Relaxed structures: Ge0.875Sn0.125/Si0.3125Ge0.6875 on Si0.5Ge0.5(001)

Each layer is strained to the substrate's lattice, and an alloy is one quasirandom cell.

A superlattice of the two layers (Ge77Si14Sn5), relaxed in r2SCAN:
96
Lattice="7.8362 0 0 0 7.8362 0 0 0 34.6099" pbc="T T T"
Ge 3.932 3.89 0.744
Ge 3.928 0.023 0.775
Ge 7.825 3.941 0.755
Ge 7.832 7.806 0.786
Ge 1.955 3.941 2.154
Ge 5.884 3.924 2.219
Ge 1.958 7.809 2.211
Ge 5.885 7.82 2.236
Ge 1.882 1.985 3.548
Ge 5.964 1.958 3.644
Ge 1.985 5.843 3.662
Ge 5.86 5.867 3.705
Ge 0.054 1.981 5.113
Sn 3.875 1.975 5.132
Ge 0.026 5.851 5.098
Ge 3.9 5.84 5.176
Ge 0.105 7.822 6.501
Ge 0.031 3.931 6.599
Ge 3.793 7.754 6.634
Ge 3.905 3.975 6.734
Sn 5.906 0.05 8.045
Ge 5.924 3.901 8.067
Ge 1.928 3.953 8.15
Ge 1.908 7.792 8.136
Ge 1.883 1.954 9.535
Ge 5.976 2.058 9.608
Ge 1.939 5.874 9.665
Sn 5.87 5.813 9.76
Ge 0.031 1.982 11.112
Sn 3.91 1.978 11.128
Ge 0.104 5.864 11.219
Ge 3.793 5.86 11.255
Ge 0.023 0.01 12.581
Ge 0.046 3.915 12.621
Ge 3.896 7.781 12.715
Ge 3.873 3.974 12.756
Ge 5.923 3.955 14.08
Ge 1.911 7.833 14.113
Ge 5.924 7.8 14.064
Ge 1.91 3.926 14.162
Ge 1.859 1.95 15.529
Ge 5.977 1.953 15.456
Ge 1.917 5.89 15.595
Ge 5.918 5.885 15.582
Sn 3.937 1.953 16.997
Ge 7.818 1.951 17.043
Ge 3.918 5.886 16.992
Ge 7.835 5.888 17.091
Si 7.829 3.907 18.441
Si 0.014 0.013 18.473
Ge 3.926 4.007 18.512
Ge 3.897 7.749 18.533
Ge 1.913 3.924 19.871
Ge 5.924 3.934 19.89
Si 1.92 7.83 19.868
Ge 5.913 7.824 19.888
Ge 1.973 1.929 21.289
Ge 5.859 1.957 21.319
Ge 1.919 5.908 21.281
Ge 5.912 5.882 21.334
Ge 0.004 1.928 22.745
Si 3.909 1.955 22.702
Ge 3.9 5.881 22.699
Ge 0.014 5.909 22.773
Ge 3.91 0.028 24.119
Ge 3.905 3.89 24.114
Si 0.006 0 24.158
Ge 0.01 3.918 24.152
Ge 5.9 7.815 25.537
Ge 1.934 0.006 25.564
Ge 1.962 3.911 25.588
Ge 5.872 3.939 25.561
Ge 5.915 1.95 26.966
Si 1.925 1.954 26.959
Si 1.977 5.882 26.95
Si 5.861 5.887 26.956
Ge 3.887 1.947 28.309
Ge 0.007 5.879 28.342
Si 3.914 5.888 28.288
Si 0.034 1.955 28.363
Si 0.035 0.025 29.728
Si 0.01 3.891 29.71
Ge 3.914 3.946 29.686
Ge 3.885 7.806 29.719
Si 1.94 0 31.115
Ge 5.9 0.009 31.092
Ge 1.943 3.915 31.115
Ge 5.898 3.906 31.097
Ge 1.984 1.928 32.542
Ge 1.955 5.904 32.515
Ge 5.883 5.88 32.507
Ge 5.854 1.952 32.555
Ge 3.927 5.884 33.947
Ge 7.829 5.884 33.934
Ge 0.001 1.947 33.973
Si 3.92 1.947 33.959
